Relaxed structures: Fm-3m NiSi2(110) on Fddd InOF(100)

4 cells of NiSi2(110) on 2 of InOF(100), with [1-12] along [01-1]; the film is strained by +5.0% and −0.1% in the plane and −1.2% along its normal. The learned potential PET-MAD placed the film on the substrate, for up to three pairs of terminations. DFT then relaxed up to 6 Å on each side of the interface, with the rest of the substrate held and the rest of the film rigid, and the same atoms of each slab alone.

The interface (44 F, 44 In, 28 Ni, 44 O and 56 Si atoms), relaxed in r2SCAN+rVV10:
216
Lattice="6.6107 0 0 -2.5734 12.9685 0 0 0 46.08" pbc="T T F"
F 1.167 0.88 6.747
F -0.12 7.365 6.747
In 1.622 1.986 8.289
O 3.797 2.24 8.273
In 0.335 8.47 8.289
O 2.511 8.724 8.273
O 1.707 4.08 8.384
O 0.42 10.565 8.384
In 3.78 4.215 8.746
In 2.494 10.7 8.746
F -0.969 5.085 8.873
F -2.255 11.57 8.873
F -0.238 1.673 9.301
F -1.525 8.157 9.301
O 2.239 0.848 10.037
In 4.409 1.276 10.023
In 0.893 5.169 9.984
O 0.952 7.332 10.037
In 3.122 7.76 10.023
In -0.394 11.653 9.984
O 3.117 5.634 10.133
O 1.83 12.118 10.133
F 4.416 3.374 10.792
F 3.129 9.858 10.792
F 1.043 3.311 11.043
F -0.244 9.795 11.043
O 5.526 0.945 11.828
In 1.074 1.32 11.783
O -0.235 5.61 11.794
O 4.239 7.429 11.828
In -0.213 7.805 11.783
O -1.522 12.094 11.794
In 4.233 5.269 11.929
In 2.947 11.753 11.929
F 2.996 1.722 12.644
F 1.709 8.207 12.644
F 2.338 4.923 12.77
F 1.051 11.408 12.77
In 4.902 1.944 13.587
O 0.436 2.356 13.587
O 4.888 4.129 13.587
In 0.422 4.54 13.587
In 3.615 8.429 13.587
O -0.85 8.84 13.587
O 3.601 10.613 13.587
In -0.865 11.024 13.587
F 1.653 0 14.467
F 4.958 0 14.467
F 0.366 6.484 14.467
F 3.671 6.484 14.467
In 1.597 1.944 15.348
O 3.742 2.356 15.348
O 1.582 4.129 15.348
In 3.727 4.54 15.348
In 0.31 8.429 15.348
O 2.455 8.84 15.348
O 0.296 10.613 15.348
In 2.441 11.024 15.348
F -0.322 1.621 16.229
F -0.965 4.863 16.229
F -1.608 8.105 16.229
F -2.252 11.348 16.229
O 2.226 0.886 17.109
In 4.371 1.298 17.109
In 0.953 5.187 17.109
O 3.098 5.598 17.109
O 0.939 7.371 17.109
In 3.084 7.782 17.109
In -0.334 11.671 17.109
O 1.812 12.082 17.109
F 1.009 3.242 17.99
F 4.315 3.242 17.99
F -0.277 9.726 17.99
F 3.028 9.726 17.99
O 5.531 0.886 18.87
In 1.065 1.298 18.87
In 4.259 5.187 18.87
O -0.207 5.598 18.87
O 4.244 7.371 18.87
In -0.221 7.782 18.87
In 2.972 11.671 18.87
O -1.494 12.082 18.87
F 2.984 1.621 19.751
F 2.34 4.863 19.751
F 1.697 8.105 19.751
F 1.054 11.348 19.751
In 4.902 1.944 20.632
O 0.436 2.356 20.632
O 4.888 4.129 20.632
In 0.422 4.54 20.632
In 3.615 8.429 20.632
O -0.85 8.84 20.632
O 3.601 10.613 20.632
In -0.865 11.024 20.632
F 3.787 6.543 21.591
F -1.074 12.92 21.581
F 4.843 0.024 21.704
F 0.24 6.447 21.683
In 3.655 4.541 22.291
In 1.57 1.946 22.407
O 3.665 2.369 22.362
O 1.546 4.186 22.357
In 0.308 8.431 22.429
O 0.253 10.584 22.397
In 2.43 10.982 22.397
O 2.505 8.819 22.461
F 6.162 1.909 22.977
F 5.491 4.646 23.497
F 4.274 11.373 23.586
F -1.494 7.722 23.824
In 4.453 1.156 23.979
O 2.262 0.816 24.133
In 0.917 5.196 24.132
O 3.081 5.566 24.119
O 0.987 7.375 24.22
In -0.338 11.656 24.214
O 1.762 11.877 24.221
In 3.053 7.722 24.252
F 1.03 3.199 24.721
F -0.25 9.708 24.952
F 3.982 2.889 25.199
F 3.499 9.496 25.225
O 5.921 0.692 25.366
In 4.428 4.85 25.583
In -0.334 7.787 25.836
In 1.155 1.453 25.875
O -0.263 5.565 25.9
In 3.092 11.655 25.862
O -0.995 12.113 26.298
O 3.667 6.661 26.542
F 2.268 4.478 26.688
F 1.548 9.025 26.761
Si -0.445 12.51 27.839
Si 4.115 1.238 28.099
Si -0.452 2.778 28.071
Ni -0.483 5.19 28.096
Si 4.005 6.354 28.146
Ni 1.834 1.893 28.226
Si 1.654 4.208 28.204
Ni 1.71 11.851 28.246
Si 1.839 9.518 28.315
Si 3.816 10.921 28.304
Si -0.596 7.651 28.365
Ni 3.972 8.668 28.467
Si 2.993 2.823 29.945
Ni 2.884 5.244 29.865
Si 0.688 6.104 29.905
Si 0.771 1.236 30.05
Si 5.102 4.403 29.953
Si 2.77 7.617 30.011
Ni 0.656 8.563 30.01
Si 0.551 11 29.98
Ni -1.609 11.858 29.98
Si 2.764 12.698 30.028
Ni 5.196 2.081 30.105
Si -1.466 9.493 30.124
Si 1.833 4.473 31.825
Ni -0.391 5.331 31.821
Si 3.992 6.128 31.796
Si 3.848 10.975 31.844
Si 4.097 1.223 31.901
Ni 1.901 2.107 31.888
Si -0.29 2.95 31.879
Si -0.468 7.707 31.864
Ni 3.93 8.542 31.851
Si 1.733 9.416 31.874
Ni 1.647 11.8 31.872
Si -0.564 12.693 31.861
Si 0.816 1.234 33.723
Ni 5.218 2.084 33.723
Si 3.007 2.932 33.724
Si 5.131 4.476 33.723
Ni 2.922 5.326 33.723
Si 0.712 6.174 33.724
Si 2.835 7.718 33.723
Ni 0.626 8.568 33.723
Si -1.585 9.416 33.724
Si 0.539 10.96 33.723
Ni -1.67 11.81 33.723
Si 2.73 12.658 33.724
Si 4.108 1.217 35.571
Ni 1.913 2.082 35.588
Si -0.286 2.944 35.572
Si 1.812 4.459 35.571
Ni -0.383 5.324 35.588
Si 4.029 6.186 35.572
Si -0.484 7.702 35.571
Ni 3.931 8.566 35.588
Si 1.733 9.429 35.572
Si 3.831 10.944 35.571
Ni 1.635 11.809 35.588
Si -0.563 12.671 35.572
Ni 5.216 2.082 37.341
Ni 2.92 5.324 37.341
Ni 0.624 8.566 37.341
Ni -1.672 11.808 37.341
Si 0.807 1.219 37.492
Si 3.013 2.941 37.497
Si 5.121 4.462 37.492
Si 0.717 6.183 37.497
Si 2.825 7.704 37.492
Si -1.579 9.425 37.497
Si 0.529 10.946 37.492
Si 2.736 12.667 37.497
Ni 1.903 2.085 39.247
Ni -0.393 5.327 39.247
Ni 3.921 8.569 39.247
Ni 1.625 11.811 39.247
Si 4.173 1.29 39.358
Si -0.364 2.873 39.361
Si 1.877 4.532 39.358
Si 3.951 6.115 39.361
Si -0.419 7.774 39.358
Si 1.655 9.358 39.361
Si 3.895 11.016 39.358
Si -0.641 12.6 39.361

The strained slab of Fm-3m NiSi2(110) alone (28 Ni and 56 Si atoms), relaxed in r2SCAN+rVV10:
84
Lattice="6.6107 0 0 -2.5734 12.9685 0 0 0 25.6" pbc="T T F"
Si 4.187 1.302 7.154
Si -0.335 2.881 7.153
Si 1.891 4.545 7.154
Si 3.98 6.124 7.153
Si -0.405 7.787 7.154
Si 1.684 9.366 7.153
Si 3.91 11.029 7.154
Si -0.612 12.608 7.153
Ni 1.926 2.092 7.258
Ni -0.37 5.334 7.258
Ni 3.945 8.577 7.258
Ni 1.648 11.819 7.258
Si 0.825 1.237 9.01
Si 3.031 2.946 9.009
Si 5.139 4.479 9.01
Si 0.735 6.188 9.009
Si 2.843 7.722 9.01
Si -1.561 9.43 9.009
Si 0.547 10.964 9.01
Si 2.753 12.672 9.009
Ni 5.233 2.091 9.154
Ni 2.937 5.334 9.154
Ni 0.641 8.576 9.154
Ni -1.655 11.818 9.154
Si 4.132 1.239 10.944
Ni 1.929 2.091 10.916
Si -0.274 2.943 10.944
Si 1.836 4.481 10.944
Ni -0.367 5.333 10.916
Si 4.041 6.186 10.944
Si -0.46 7.723 10.944
Ni 3.947 8.575 10.916
Si 1.744 9.428 10.944
Si 3.854 10.966 10.944
Ni 1.651 11.818 10.916
Si -0.552 12.67 10.944
Si 0.833 1.242 12.802
Ni 5.235 2.092 12.801
Si 3.025 2.94 12.802
Si 5.148 4.484 12.802
Ni 2.939 5.334 12.801
Si 0.728 6.182 12.802
Si 2.852 7.727 12.802
Ni 0.643 8.576 12.801
Si -1.568 9.424 12.802
Si 0.556 10.969 12.802
Ni -1.653 11.819 12.801
Si 2.747 12.667 12.802
Si 4.125 1.226 14.649
Si -0.269 2.953 14.65
Si 1.829 4.468 14.649
Si 4.046 6.195 14.65
Si -0.467 7.71 14.649
Si 1.75 9.437 14.65
Si 3.848 10.952 14.649
Si -0.546 12.679 14.65
Ni 1.93 2.091 14.667
Ni -0.366 5.333 14.667
Ni 3.948 8.575 14.667
Ni 1.652 11.817 14.667
Ni 5.233 2.09 16.419
Ni 2.937 5.332 16.419
Ni 0.641 8.574 16.419
Ni -1.655 11.816 16.419
Si 0.824 1.228 16.57
Si 3.03 2.949 16.576
Si 5.138 4.47 16.57
Si 0.734 6.191 16.576
Si 2.842 7.712 16.57
Si -1.562 9.433 16.576
Si 0.546 10.954 16.57
Si 2.753 12.676 16.576
Ni 1.92 2.093 18.325
Ni -0.376 5.335 18.325
Ni 3.938 8.578 18.325
Ni 1.642 11.82 18.325
Si 4.19 1.298 18.436
Si -0.347 2.882 18.439
Si 1.894 4.54 18.436
Si 3.968 6.124 18.439
Si -0.402 7.782 18.436
Si 1.672 9.366 18.439
Si 3.913 11.024 18.436
Si -0.624 12.608 18.439
